Relaxed point defects in ZnCdSSe (Pna21)

Each is one defect in a periodic cell, named by the atoms that it adds and removes. Nearby atoms may have rearranged, and its site needn't be the most stable one. Unless it was free, the lattice is the bulk crystal's, which may come from another functional.

One S vacancy (Cd12S11Se12Zn12, charge +2), relaxed in r2SCAN:
47
Lattice="-7.0775 0 6.6272 0 -8.153 6.6272 7.0775 8.153 6.6272" pbc="T T T"
Zn -0.774 -1.43 3.576
S 3.073 4.976 5.724
S -0.485 -0.949 5.754
Se -0.722 -5.142 5.902
Se -0.695 2.957 5.946
Se -4.202 1.106 5.957
Se 2.849 1.112 5.975
Cd 0.732 -3.037 6.594
Cd -2.893 -1.107 6.591
Zn 0.512 0.954 6.665
Zn 4.064 3.137 6.713
S -3.123 -5.001 8.986
S 0.453 0.94 8.983
S -3.061 3.195 9.013
S 3.994 3.166 9.027
Se -6.372 -2.949 9.164
Se 0.758 -2.924 9.222
Se -2.813 -1.198 9.223
Se 4.207 -1.116 9.232
Se 0.699 5.214 9.207
Se 4.208 7.052 9.178
Cd 6.384 3.007 9.828
Cd -4.218 -7.109 9.915
Cd 2.838 1.056 9.882
Cd -0.632 3.061 9.878
Zn -4.096 -3.145 10.022
Zn -0.458 -0.932 9.989
Zn 3.006 5.03 9.964
Cd -0.941 -4.643 10.077
Zn 3.071 -3.114 10.051
Cd -3.651 1.065 10.105
S -3.989 -3.166 12.328
S -0.471 -0.913 12.315
S 3.073 4.978 12.297
S -0.499 7.187 12.288
Se 2.82 1.114 12.532
Se -0.71 2.938 12.525
Zn -6.567 -7.15 12.646
Cd 4.186 -1.042 13.138
Cd 0.682 5.09 13.115
Cd 0.694 -2.993 13.202
Cd -2.83 -1.072 13.232
Zn -3.032 -5.017 13.318
Zn 0.501 0.956 13.314
Zn 3.997 3.094 13.273
S 0.478 0.905 15.656
Zn -0.547 -0.986 16.567

One S vacancy (Cd12S11Se12Zn12, charge +1, atomic moments summing to 0.4 μB), relaxed in r2SCAN:
47
Lattice="-7.0775 0 6.6272 0 -8.153 6.6272 7.0775 8.153 6.6272" pbc="T T T"
Zn -0.681 -1.388 3.587
S 3.069 4.999 5.686
S -0.477 -0.944 5.793
Se -0.702 -5.129 5.874
Se -4.176 1.112 5.931
Se 2.815 1.139 5.904
Se -0.698 2.927 5.907
Cd 0.752 -3.029 6.654
Cd -2.876 -1.105 6.675
Zn 0.526 0.986 6.736
Zn 4.031 3.137 6.681
S -2.888 -4.988 9.045
S 0.461 0.918 9.048
S -3.12 3.176 9.017
S 4.003 3.175 9.016
Se -6.295 -2.96 9.182
Se 4.222 -1.09 9.207
Se 0.692 5.165 9.21
Se 4.259 7.051 9.204
Se 0.649 -2.94 9.279
Se -2.967 -0.983 9.301
Cd 6.407 3.027 9.801
Cd -4.146 -7.041 9.88
Cd -0.424 -5.301 9.884
Cd 2.853 1.068 9.909
Cd -4.527 1.2 9.877
Cd -0.724 3.007 9.891
Zn -3.939 -3.124 9.997
Zn 3.012 -3.082 9.976
Zn -0.596 -0.914 10.014
Zn 3.017 5.038 9.979
S -3.988 -3.157 12.321
S -0.473 -0.92 12.345
S 3.095 4.978 12.325
S -0.486 7.207 12.286
Se -0.709 2.957 12.549
Se 2.839 1.131 12.565
Zn -6.538 -7.132 12.699
Cd 0.694 5.11 13.136
Cd 0.676 -3.039 13.177
Cd -2.866 -1.024 13.178
Cd 4.195 -1.049 13.161
Zn -3.017 -4.993 13.324
Zn 0.5 0.958 13.314
Zn 4.036 3.106 13.347
S 0.522 0.91 15.662
Zn -0.519 -0.996 16.552

One Se vacancy (Cd12S12Se11Zn12, charge +2), relaxed in r2SCAN:
47
Lattice="-7.0775 0 6.6272 0 -8.153 6.6272 7.0775 8.153 6.6272" pbc="T T T"
S 0.516 0.871 2.342
Zn -0.519 -0.988 3.31
S -0.489 -0.872 5.667
S 3.104 4.998 5.718
Se -0.716 -5.221 5.947
Cd 0.663 -3.058 5.872
Se -4.218 1.149 5.888
Se 2.856 1.131 5.937
Se -0.665 2.979 5.915
Cd -2.887 -1.049 6.487
Zn 0.535 0.959 6.664
Zn 4.078 3.118 6.702
S -3.115 -4.998 8.984
S 0.504 0.905 8.997
S -3.062 3.107 9.011
S 3.979 3.159 9.018
Se -2.863 -1.129 9.157
Se 4.215 -1.08 9.229
Se 0.696 5.216 9.178
Se 4.227 7.052 9.236
Se -6.374 -3.008 9.282
Cd -4.291 -7.12 9.867
Cd -4.229 1.026 9.946
Cd -0.613 3.04 9.87
Cd 6.344 2.964 9.89
Cd -0.979 -5.635 10.028
Zn -4.002 -3.13 10.004
Cd 2.859 1.086 9.974
Zn 3.023 5.041 9.973
Zn -0.817 -0.503 10.142
Zn 3.605 -3.162 10.154
S -3.938 -3.153 12.334
S -0.475 -0.909 12.326
S 3.052 4.995 12.308
S -0.451 7.223 12.322
Se -0.689 2.964 12.522
Se 2.839 1.11 12.585
Cd 0.709 -3.001 13.167
Cd -2.864 -1.029 13.219
Cd 4.256 -1.027 13.228
Cd 0.681 5.122 13.215
Zn -6.533 -7.208 13.26
Zn -3.014 -5.043 13.305
Zn 0.506 0.981 13.313
Zn 4.013 3.137 13.273
S 0.432 0.907 15.629
Zn -0.507 -0.963 16.62

One Se vacancy (Cd12S12Se11Zn12, charge +1, atomic moments summing to 0.4 μB), relaxed in r2SCAN:
47
Lattice="-7.0775 0 6.6272 0 -8.153 6.6272 7.0775 8.153 6.6272" pbc="T T T"
S 0.471 0.894 2.382
Zn -0.505 -0.989 3.403
Se -0.686 2.97 5.722
S 3.091 4.991 5.689
S -0.427 -1.008 5.756
Se -0.728 -5.257 5.928
Se -4.228 1.12 5.906
Se 2.835 1.128 5.906
Cd -2.853 -1.058 6.503
Zn 0.472 0.961 6.589
Zn 4.071 3.102 6.679
Cd 0.586 -3.146 6.86
S -3.08 -4.967 9.012
S 0.488 0.905 8.958
S -3.039 3.104 8.956
S 4.001 3.15 9.005
Se -6.4 -2.971 9.223
Se -2.879 -1.172 9.191
Se 4.223 -1.091 9.194
Se 0.71 5.211 9.156
Se 4.247 7.039 9.238
Cd -0.605 -5.018 9.626
Cd -4.21 -7.097 9.88
Cd -4.24 1.023 9.89
Cd 2.854 1.076 9.938
Cd -0.615 3.041 9.85
Cd 6.389 3.022 9.902
Zn 3.038 5.032 9.969
Zn -4.11 -3.162 10.06
Zn 3.537 -3.178 10.099
Zn -0.782 -0.567 10.108
S -0.489 -0.93 12.321
S 3.063 4.984 12.301
S -0.463 7.204 12.289
S -4.118 -3.172 12.396
Se -0.689 2.954 12.5
Se 2.827 1.097 12.561
Cd 0.669 -3.071 13.14
Zn -3.001 -5.023 13.216
Cd -2.914 -1.076 13.159
Cd 4.253 -1.038 13.224
Cd 0.688 5.118 13.2
Zn -6.557 -7.248 13.3
Zn 0.496 0.962 13.31
Zn 4.008 3.12 13.302
S 0.471 0.932 15.634
Zn -0.488 -0.951 16.585

One Se vacancy (Cd12S12Se11Zn12, charge -1, atomic moments summing to 0.5 μB), relaxed in r2SCAN:
47
Lattice="-7.0775 0 6.6272 0 -8.153 6.6272 7.0775 8.153 6.6272" pbc="T T T"
S 0.486 0.813 2.408
Zn -0.475 -1.025 3.491
S 3.027 5.003 5.581
Se -0.721 2.958 5.744
S -0.379 -1.077 5.822
Se -4.244 1.077 5.922
Se 2.84 1.113 5.853
Se -0.617 -5.066 6.043
Cd -2.798 -1.078 6.548
Zn 0.451 0.946 6.558
Zn 4.035 3.12 6.602
Zn 0.459 -7.17 6.695
Cd 0.728 -2.915 7.884
S 0.438 0.976 8.93
S -3.166 3.192 8.946
S -3.097 -5.012 9.038
S 4.029 3.185 8.96
Se 4.251 -1.059 9.116
Se -6.395 -3.003 9.218
Se -2.76 -1.231 9.238
Se 0.686 5.199 9.177
Se 4.259 7.029 9.209
Cd -0.51 -4.942 9.598
Zn -0.337 -1.042 9.816
Cd -4.182 0.978 9.814
Cd 2.83 1.089 9.818
Cd -0.759 3.052 9.819
Cd -4.22 -7.119 9.893
Zn 3.003 -3.016 9.866
Cd 6.395 3.011 10.032
Zn 3.035 5.038 9.967
Zn -4.104 -3.19 10.098
S -0.431 -0.954 12.191
S 3.069 4.973 12.304
S -0.48 7.233 12.293
S -4.206 -3.165 12.438
Se 2.846 1.126 12.488
Se -0.7 2.967 12.477
Cd -2.863 -1.115 13.037
Cd 0.638 -3.075 13.15
Zn -3.045 -4.999 13.196
Cd 4.2 -1.061 13.168
Zn 0.503 0.939 13.241
Cd 0.688 5.134 13.205
Zn 4.093 3.113 13.319
S 0.46 0.942 15.594
Zn -0.501 -0.938 16.581

One Se vacancy (Cd12S12Se11Zn12, charge -3, atomic moments summing to 0.5 μB), loosely relaxed in r2SCAN:
47
Lattice="-7.0775 0 6.6272 0 -8.153 6.6272 7.0775 8.153 6.6272" pbc="T T T"
S 0.527 0.849 2.383
Zn -0.457 -0.973 3.406
S -0.426 -1.004 5.731
S 3.028 4.973 5.679
Se 2.81 1.105 5.843
Se -0.771 2.952 5.776
Se -0.693 -5.228 5.881
Se -4.24 1.062 5.925
Cd -2.794 -1.076 6.648
Zn 0.426 0.984 6.605
Zn 4.02 3.095 6.623
Cd 0.644 -3.068 7.33
S -2.997 -5.005 9.002
S 0.413 0.998 8.962
S 4.01 3.162 8.981
S -3.28 3.282 9.016
Se -6.367 -3.011 9.206
Se 4.261 -1.124 9.161
Se 0.674 5.158 9.236
Se 4.251 7.028 9.217
Se -2.616 -1.203 9.284
Cd -0.227 -4.62 9.574
Cd -4.11 0.972 9.757
Cd 2.834 1.018 9.793
Cd -0.894 3.036 9.802
Cd -4.139 -7.058 9.906
Cd 6.402 2.977 9.906
Zn -3.992 -3.134 9.985
Zn 2.275 -2.574 10.04
Zn 0.31 -1.175 10.02
Zn 3.027 5.03 9.974
S -4.155 -3.203 12.329
S -0.511 -0.957 12.32
S 3.077 4.977 12.318
S -0.496 7.193 12.306
Se 2.816 1.109 12.489
Se -0.706 2.929 12.496
Cd -2.936 -1.122 13.112
Cd 0.621 -3.094 13.181
Cd 4.165 -1.091 13.177
Cd 0.676 5.097 13.192
Zn -6.598 -7.231 13.326
Zn -3.055 -5.006 13.325
Zn 0.482 0.893 13.278
Zn 4.074 3.086 13.312
S 0.527 0.906 15.621
Zn -0.509 -0.959 16.584

One interstitial S atom (Cd12S13Se12Zn12, charge -2), loosely relaxed in r2SCAN:
49
Lattice="-7.0775 0 6.6272 0 -8.153 6.6272 7.0775 8.153 6.6272" pbc="T T T"
S 0.505 0.816 2.315
Zn -0.497 -0.998 3.316
Se -0.587 2.718 5.634
S -0.449 -0.995 5.652
S 2.988 4.968 5.759
Se -0.67 -5.262 5.905
Se 2.949 0.989 6.119
Cd 0.685 -3.083 6.543
Cd -2.82 -0.908 6.579
Zn 0.56 0.879 6.627
Zn 4.047 3.132 6.7
S -3.044 -5.028 9.014
S 0.333 1.061 8.95
S 4.042 3.197 9.046
Se -6.414 -3.009 9.114
Se 4.294 7.09 9.149
Se 0.67 -2.883 9.177
Se -2.864 -1.155 9.201
S -3.437 2.923 9.188
Se 4.056 -0.923 9.542
Se 0.983 5.276 9.463
Cd -0.583 -5.166 9.704
Cd -0.881 3.252 9.691
Cd -4.234 -7.126 9.883
Zn -4.088 -3.16 9.901
Zn -0.532 -0.857 9.947
Cd 6.422 2.973 9.882
Zn 3.007 -3.151 10.013
Cd 2.663 1.233 9.957
Cd -4.321 0.836 10.141
Zn 3.244 5.114 10.104
S -4.11 -3.171 12.179
S -0.394 -0.806 12.23
S -0.483 7.239 12.322
Se -0.743 3.028 12.425
S 3.204 5.052 12.428
Se -4.176 -6.928 12.515
Se 2.805 1.225 12.612
Cd 4.155 -1.029 13.08
Cd 0.722 5.126 13.06
Zn -6.473 -7.257 13.262
Cd 0.58 -3.084 13.254
Cd -2.751 -1.197 13.349
Zn 0.448 1.056 13.266
Zn 4.106 3.14 13.342
Zn -2.872 -4.851 13.382
S -1.638 -3.2 14.423
S 0.452 0.891 15.608
Zn -0.558 -1.019 16.583

One interstitial S atom (Cd12S13Se12Zn12, charge -1, atomic moments summing to 0.7 μB), relaxed in r2SCAN:
49
Lattice="-7.0775 0 6.6272 0 -8.153 6.6272 7.0775 8.153 6.6272" pbc="T T T"
S 0.45 0.897 2.375
Zn -0.506 -0.965 3.342
S -0.475 -0.912 5.678
S 3.042 4.971 5.749
Se -0.639 2.872 5.796
Se -0.681 -5.23 5.905
Se -4.205 1.202 5.913
Se 2.902 1.048 6.087
Cd 0.621 -3.028 6.549
Cd -2.85 -0.944 6.594
Zn 0.528 0.938 6.681
Zn 4.09 3.135 6.708
S -3.065 -5.047 8.996
S 0.391 1.037 8.989
S 4.062 3.152 9.045
Se -6.438 -2.97 9.128
Se 0.675 -2.899 9.191
Se -2.865 -1.175 9.222
S -3.373 2.91 9.188
Se 4.281 7.062 9.187
Se 4.18 -1.1 9.395
Se 0.967 5.237 9.406
Cd -0.841 3.214 9.719
Cd -0.651 -5.104 9.809
Cd -4.23 -7.135 9.901
Zn -4.12 -3.188 9.874
Zn -0.52 -0.88 9.935
Cd 2.772 1.109 9.884
Cd 6.451 2.978 9.883
Zn 2.98 -3.212 10.034
Cd -4.341 0.826 10.104
Zn 3.231 5.057 10.097
S -4.179 -3.182 12.162
S -0.387 -0.799 12.219
S -0.453 7.263 12.329
Se -0.707 3.029 12.435
S 3.18 5.026 12.414
Se 2.851 1.148 12.536
Cd -2.803 -1.167 13.126
Cd 4.217 -1.053 13.142
Cd 0.721 5.142 13.095
Zn 0.499 1.056 13.236
Zn -6.509 -7.206 13.31
Cd 0.675 -2.953 13.28
Zn 4.084 3.099 13.312
Zn -3.042 -4.87 13.412
S -1.682 -3.16 14.337
S 0.477 0.897 15.583
Zn -0.464 -1.006 16.61

One interstitial Se atom (Cd12S12Se13Zn12, charge -2), loosely relaxed in r2SCAN:
49
Lattice="-7.0775 0 6.6272 0 -8.153 6.6272 7.0775 8.153 6.6272" pbc="T T T"
S 0.517 0.838 2.377
Zn -0.526 -1.011 3.295
S -0.458 -0.984 5.642
Se -0.637 2.836 5.779
S 2.908 4.88 5.821
Se -0.657 -5.287 5.937
Se 2.899 1.036 6.08
Cd 0.682 -3.086 6.504
Cd -2.829 -0.877 6.581
Zn 0.513 0.898 6.604
Zn 4.02 3.148 6.78
S 0.356 1.026 8.92
S -3.009 -5.079 9.052
Se 0.737 -2.958 9.139
S 4.082 3.134 9.101
Se 4.28 7.044 9.074
Se -6.427 -3.054 9.159
Se -2.821 -1.21 9.206
S -3.286 2.913 9.185
Se 0.98 5.111 9.498
Cd -0.581 -5.158 9.812
Cd -0.82 3.149 9.841
Cd -4.237 -7.196 9.889
Zn -4.09 -3.222 9.857
Zn -0.437 -0.928 9.865
Cd 6.46 2.875 9.922
Zn 3.056 -3.156 10.04
Se 3.97 -0.861 10.149
Cd -4.262 0.825 10.077
Cd 2.587 1.32 10.067
Zn 3.274 5.07 10.097
S -4.116 -3.225 12.128
S -0.289 -0.8 12.13
S 3.237 5.08 12.428
S -0.372 7.204 12.372
Se -4.153 -6.889 12.532
Se -0.77 3.024 12.535
Se 2.739 1.349 12.727
Cd -2.764 -1.105 12.889
Cd 4.139 -1.004 12.902
Cd 0.769 5.107 13.119
Zn -6.437 -7.277 13.307
Zn 0.415 1.043 13.324
Zn -2.868 -4.771 13.446
Cd 0.535 -3.026 13.362
Zn 4.132 3.186 13.381
Se -1.831 -2.729 14.584
S 0.424 0.761 15.645
Zn -0.633 -1.155 16.56

One interstitial Se atom (Cd12S12Se13Zn12, charge -1, atomic moments summing to 0.7 μB), loosely relaxed in r2SCAN:
49
Lattice="-7.0775 0 6.6272 0 -8.153 6.6272 7.0775 8.153 6.6272" pbc="T T T"
S 0.467 0.884 2.405
Zn -0.533 -1.002 3.311
S -0.47 -0.94 5.651
Se -0.648 -5.259 5.921
Se -4.159 1.238 5.948
Se -0.684 2.976 5.892
S 2.938 4.89 5.887
Se 2.839 1.113 5.965
Cd 0.686 -3.05 6.486
Cd -2.853 -0.942 6.566
Zn 0.474 0.957 6.601
Zn 4.06 3.111 6.766
S 0.378 0.979 8.913
S -3.036 -5.1 9.024
Se 0.734 -3.01 9.132
S 4.095 3.098 9.081
Se 4.255 7.019 9.133
Se -6.429 -3.029 9.174
Se -2.824 -1.209 9.204
S -3.194 3.005 9.162
Se 0.927 5.074 9.449
Zn -4.092 -3.238 9.836
Zn -0.42 -0.988 9.823
Cd -4.232 -7.191 9.938
Cd -0.655 -5.134 9.888
Cd -4.256 0.887 9.944
Cd 6.477 2.888 9.91
Cd -0.757 3.066 9.902
Cd 2.641 1.243 9.975
Se 4.006 -0.972 10.13
Zn 3.234 5.003 10.072
Zn 2.965 -3.227 10.162
S -4.099 -3.226 12.121
S -0.278 -0.836 12.096
S 3.207 5.02 12.401
S -0.355 7.211 12.386
Se 2.808 1.235 12.644
Se -0.715 2.977 12.565
Cd -2.811 -1.022 12.687
Cd 4.208 -1.058 13.026
Cd 0.77 5.097 13.151
Zn -6.459 -7.231 13.335
Zn 0.484 0.976 13.312
Zn 4.133 3.126 13.348
Cd 0.542 -2.94 13.395
Zn -2.947 -4.765 13.464
Se -1.957 -2.392 14.643
S 0.458 0.771 15.641
Zn -0.523 -1.119 16.626

One interstitial Cd atom (Cd13S12Se12Zn12, charge +2), relaxed in r2SCAN:
49
Lattice="-7.0775 0 6.6272 0 -8.153 6.6272 7.0775 8.153 6.6272" pbc="T T T"
S 0.417 0.939 2.388
Zn -0.526 -0.955 3.372
S 3.259 5.019 5.643
S -0.469 -0.88 5.705
Se 2.734 1.304 5.845
Se -0.697 -5.167 5.925
Se -4.292 1.006 5.886
Se -0.726 3.05 5.939
Cd 0.659 -2.993 6.571
Cd -2.838 -1.113 6.578
Zn 0.459 -7.17 6.688
Zn 0.443 0.987 6.71
Zn 4.123 3.138 6.699
S -3.107 -4.991 9.018
S 0.475 0.873 9.023
S -3.06 3.143 8.99
S 4.038 3.14 9.008
Se 0.677 -2.969 9.235
Se -2.831 -1.125 9.239
Se 4.236 -1.122 9.154
Se 0.678 5.158 9.209
Se 4.224 7.025 9.228
Se -6.39 -2.944 9.261
Cd -4.293 0.965 9.839
Cd -4.229 -7.114 9.862
Cd -0.729 -5.117 9.856
Cd 2.817 1.133 9.919
Cd 6.433 3.016 9.911
Zn -4.06 -3.118 9.984
Zn 2.969 -3.137 9.975
Zn -0.514 -0.992 10.017
Cd -0.643 2.894 10.017
Zn 3.142 5.003 10.009
S 3.059 4.969 12.315
S -0.439 7.228 12.333
S -3.992 -3.138 12.353
S -0.502 -0.965 12.371
Se 2.854 1.101 12.535
Se -0.643 2.941 12.602
Cd -3.012 -0.809 13.007
Cd 0.965 -2.981 13.076
Zn -3.202 -5.184 13.2
Cd 4.287 -0.996 13.227
Cd 0.704 5.144 13.248
Zn 0.533 0.918 13.319
Zn 4.047 3.12 13.311
Cd -1.654 -3.11 14.379
S 0.465 0.91 15.635
Zn -0.472 -0.918 16.664

One interstitial Zn atom (Cd12S12Se12Zn13, charge +2), relaxed in r2SCAN:
49
Lattice="-7.0775 0 6.6272 0 -8.153 6.6272 7.0775 8.153 6.6272" pbc="T T T"
S 0.455 0.94 2.374
Zn -0.506 -0.954 3.334
S -0.469 -0.918 5.661
S 3.089 5.014 5.708
Se -0.7 -5.187 5.897
Se -4.248 1.108 5.934
Se 2.825 1.183 5.898
Se -0.699 2.985 5.931
Cd 0.674 -3.021 6.512
Cd -2.835 -1.043 6.553
Zn 0.481 0.959 6.609
Zn 4.065 3.141 6.651
S 0.521 0.793 8.95
S -3.094 -4.984 9.011
S -3.036 3.207 9.001
S 4.038 3.158 8.983
Se 0.622 -3.005 9.179
Se -6.382 -2.948 9.221
Se -2.813 -1.118 9.208
Se 4.204 -1.097 9.203
Se 0.636 5.126 9.239
Se 4.224 7.069 9.205
Cd -4.218 -7.073 9.923
Cd -0.733 -5.163 9.903
Cd -4.298 0.898 9.92
Cd 6.443 3.022 9.891
Zn -4.05 -3.107 9.971
Zn -0.506 -1.022 10.015
Cd 2.777 1.227 9.971
Zn 2.825 -3.131 10.06
Cd -0.589 2.696 10.058
Zn 3.303 5.029 10.053
S -4.001 -3.142 12.313
S -0.474 -0.923 12.341
S 3.086 4.994 12.321
S -0.461 7.239 12.353
Se 2.847 1.126 12.562
Se -0.667 2.972 12.614
Cd 0.714 -3.018 13.149
Cd -2.903 -0.986 13.087
Zn -3.059 -5.053 13.215
Cd 4.232 -1.03 13.19
Cd 0.718 5.16 13.215
Zn -6.582 -7.162 13.304
Zn 0.517 0.936 13.315
Zn 4.068 3.131 13.317
Zn -1.689 -3.124 15.429
S 0.488 0.918 15.634
Zn -0.44 -0.858 16.703

S in place of one Cd atom (Cd11S13Se12Zn12, charge +2), relaxed in r2SCAN:
48
Lattice="-7.0775 0 6.6272 0 -8.153 6.6272 7.0775 8.153 6.6272" pbc="T T T"
S 0.429 0.946 2.364
Zn -0.507 -0.946 3.341
S -0.492 -0.847 5.684
S 3.157 4.965 5.74
Se -0.681 -5.159 5.915
Se -4.196 1.139 5.908
Se 2.859 1.133 5.888
Se -0.654 3.091 6.079
Cd 0.65 -2.968 6.571
Cd -2.875 -1.072 6.57
Zn 4.081 3.087 6.689
Zn 0.641 0.834 6.765
Se 0.607 5.093 8.893
S -3.05 -4.969 9.027
S 4.04 3.109 9.006
S -3.148 3.155 9.048
S 0.493 0.893 9.054
Se -6.385 -2.937 9.204
Se 0.724 -2.918 9.244
Se -2.834 -1.118 9.22
Se 4.201 -1.133 9.228
Se 4.237 7.067 9.19
Cd -0.647 -5.065 9.823
Cd -4.201 -7.075 9.887
Cd -4.272 0.995 9.865
Cd -0.785 2.902 9.862
Cd 6.437 3.045 9.903
Zn -4.054 -3.106 9.965
Zn -0.527 -0.981 10.024
Cd 2.875 1.051 9.951
Zn 3.27 5.017 9.961
Zn 3.025 -3.123 10.068
S -4.034 -3.12 12.307
S 3.055 4.986 12.259
S -0.41 7.218 12.253
S -0.495 -0.87 12.351
Se -0.689 2.944 12.483
Se 2.885 1.126 12.571
Cd -2.886 -1.045 13.21
Cd 4.272 -1.043 13.164
Cd 0.687 5.108 13.2
Zn -6.558 -7.169 13.269
S 0.515 -3.21 13.292
Zn 0.565 0.966 13.295
Zn 4.065 3.14 13.304
Zn -3.235 -4.96 13.384
S 0.495 0.945 15.618
Zn -0.619 -0.792 16.587

Cd in place of one S atom (Cd13S11Se12Zn12, charge +4), relaxed in r2SCAN:
48
Lattice="-7.0775 0 6.6272 0 -8.153 6.6272 7.0775 8.153 6.6272" pbc="T T T"
Zn -0.688 -1.443 3.616
S 2.989 4.796 5.701
S -0.434 -0.976 5.782
Se -0.683 -5.18 6.023
Se -4.098 1.127 5.963
Se 2.889 1.071 6.039
Se -0.685 2.901 5.963
Cd 0.811 -2.997 6.682
Cd -2.791 -1.048 6.678
Zn 0.558 0.933 6.702
Zn 4.114 3.071 6.754
Cd -1.835 -7.071 7.63
S -3.092 -4.995 8.945
S 0.47 0.952 9.014
S -3.038 3.155 9.036
S 4.056 3.192 9.074
Se 4.365 7.189 9.067
Se -6.334 -3.008 9.221
Se 0.686 5.236 9.199
Se 0.761 -2.895 9.27
Se -2.787 -1.198 9.276
Se 4.202 -1.143 9.3
Cd 2.856 1.054 9.831
Cd 6.422 2.979 9.863
Cd -0.624 3.061 9.9
Cd -4.255 -7.098 9.977
Zn 3.061 -3.181 10.027
Zn -0.44 -0.904 10.039
Zn 2.895 4.9 9.981
Cd -0.922 -4.585 10.148
Zn -4.072 -3.091 10.089
Cd -3.654 1.055 10.168
S 3.02 5.177 12.255
S -0.526 7.222 12.342
S -3.952 -3.17 12.367
S -0.437 -0.907 12.356
Se 2.853 1.159 12.546
Zn -6.406 -7.187 12.568
Se -0.673 2.939 12.553
Cd 4.03 -1.242 12.865
Cd 0.631 -3.034 13.199
Zn 3.845 3.325 13.186
Cd 0.637 5.105 13.19
Cd -2.786 -1.087 13.286
Zn -2.977 -4.984 13.365
Zn 0.491 0.953 13.362
S 0.485 0.885 15.698
Zn -0.56 -0.992 16.594

Cd in place of one S atom (Cd13S11Se12Zn12, charge -2), loosely relaxed in r2SCAN:
48
Lattice="-7.0775 0 6.6272 0 -8.153 6.6272 7.0775 8.153 6.6272" pbc="T T T"
Cd 0.129 0.517 1.997
Cd 2.162 1.331 3.618
Zn 0.005 -1.176 3.755
Se -0.781 -4.999 5.604
S 3.091 5.023 5.685
Se -0.758 2.956 5.943
S -0.556 -0.966 6.001
Se 2.827 1.105 6.17
Cd 0.701 -3.085 6.652
Cd -3.009 -0.994 6.727
Zn 4.03 3.154 6.694
Zn 0.435 0.993 6.806
S -2.727 -4.994 9.012
S 3.975 3.174 9.021
S 0.415 1.015 9.13
S -3.168 3.106 9.051
Se 0.75 5.101 9.146
Se -6.241 -3.239 9.185
Se 4.236 -1.122 9.16
Se 0.712 -2.703 9.253
Se 4.415 6.966 9.263
Se -3.061 -0.938 9.378
Cd -3.987 -7.099 9.784
Cd -0.096 -5.164 9.868
Zn -3.896 -3.198 9.911
Cd 2.848 1.036 9.858
Cd -0.805 3.095 9.905
Zn 3.033 -3.107 9.961
Zn -0.699 -0.838 9.972
Zn 3.072 5.088 10.013
S -4.023 -3.206 12.29
S -0.478 -0.92 12.32
Se -4.282 -6.995 12.417
S 3.04 5.022 12.354
Se 2.894 1.14 12.53
Se -0.698 2.989 12.568
Zn -6.728 -7.027 12.919
Cd 0.676 -3.068 13.127
Cd -2.876 -1.114 13.139
Cd 0.644 5.247 13.201
Cd 4.294 -1.036 13.251
Zn 0.546 0.958 13.256
Zn 4.103 3.167 13.331
Zn -3.072 -5.052 13.354
S 0.632 0.786 15.569
Cd -0.665 2.848 16.252
Zn -0.485 -1.078 16.423
S -0.52 -0.965 18.699

Cd in place of one S atom (Cd13S11Se12Zn12, charge -4), loosely relaxed in r2SCAN:
48
Lattice="-7.0775 0 6.6272 0 -8.153 6.6272 7.0775 8.153 6.6272" pbc="T T T"
Cd 1.658 0.887 2.776
Zn -0.234 -0.884 3.582
Se -3.919 1.189 5.64
Se 2.771 1.197 5.725
S 3.252 5.131 5.736
Se -0.604 -5.234 5.846
S -0.469 -0.968 5.939
Se -0.64 3.083 6.074
Cd 0.678 -3.103 6.692
Cd -2.897 -1.047 6.68
Zn 0.538 0.998 6.715
Zn 3.988 3.089 6.654
Cd -0.944 -7.235 8.437
S 4.007 2.995 8.993
S -3.256 3.079 9.039
S -3.026 -4.731 9.078
S 0.458 0.976 9.066
Se -6.465 -3.047 9.239
Se 4.338 -1.123 9.162
Se 0.662 5.035 9.188
Se 0.785 -2.729 9.321
Se -2.962 -0.869 9.318
Se 4.191 6.643 9.385
Cd -3.785 -7.142 9.62
Cd -0.892 2.988 9.844
Zn -4.129 -2.942 9.941
Cd 2.849 0.939 9.907
Cd 6.453 2.881 9.854
Cd -0.276 -5.148 9.998
Zn 3.113 -3.109 10.006
Zn -0.628 -0.886 9.979
Zn 2.94 4.783 10.088
S -0.279 7.193 12.138
S -4.024 -3.101 12.334
S -0.489 -0.91 12.345
S 3.085 4.924 12.424
Se 2.895 1.122 12.533
Se -0.705 2.943 12.524
Cd -2.96 -0.919 13.125
Cd 0.84 -2.955 13.166
Cd 0.675 5.13 13.236
Zn 0.553 0.958 13.271
Zn -6.071 -7.324 13.378
Zn -3.001 -4.94 13.366
Cd 4.534 -0.885 13.413
Zn 4.187 3.121 13.42
S 0.693 0.847 15.58
Zn -0.357 -1.016 16.49

Cd in place of one S atom (Cd13S11Se12Zn12, charge +3, atomic moments summing to 0.5 μB), relaxed in r2SCAN:
48
Lattice="-7.0775 0 6.6272 0 -8.153 6.6272 7.0775 8.153 6.6272" pbc="T T T"
Zn -0.694 -1.419 3.578
S 3.03 4.923 5.716
S -0.474 -0.958 5.757
Se -0.723 -5.159 5.909
Se -4.159 1.116 5.964
Se 2.844 1.095 5.981
Se -0.693 2.945 5.988
Cd 0.738 -3.033 6.618
Cd -2.86 -1.097 6.614
Zn 0.519 0.941 6.686
Zn 4.063 3.108 6.694
Cd -1.176 -7.111 8.346
S -3.078 -5.041 8.978
S 0.461 0.947 9
S -3.063 3.186 9.033
S 4.009 3.175 9.018
Se -6.317 -2.964 9.16
Se 0.761 -2.901 9.232
Se -2.8 -1.196 9.232
Se 4.202 -1.118 9.244
Se 0.693 5.243 9.218
Se 4.233 7.089 9.151
Cd 6.392 3.031 9.799
Cd 2.844 1.054 9.871
Cd -0.635 3.062 9.877
Cd -4.316 -7.098 9.956
Zn 3.068 -3.12 10.043
Zn -0.457 -0.919 10.004
Zn 2.952 4.948 9.982
Cd -0.824 -4.686 10.124
Zn -4.048 -3.119 10.056
Cd -3.701 1.055 10.102
S -3.988 -3.174 12.344
S -0.474 -0.912 12.323
S 3.06 5.027 12.287
S -0.521 7.215 12.315
Se 2.818 1.127 12.536
Se -0.706 2.941 12.524
Zn -6.494 -7.162 12.721
Cd 4.101 -1.104 13.036
Cd 0.658 5.095 13.11
Cd 0.666 -2.991 13.21
Cd -2.829 -1.075 13.24
Zn 3.953 3.144 13.231
Zn 0.486 0.956 13.306
Zn -3.015 -4.997 13.351
S 0.443 0.915 15.649
Zn -0.57 -0.962 16.576
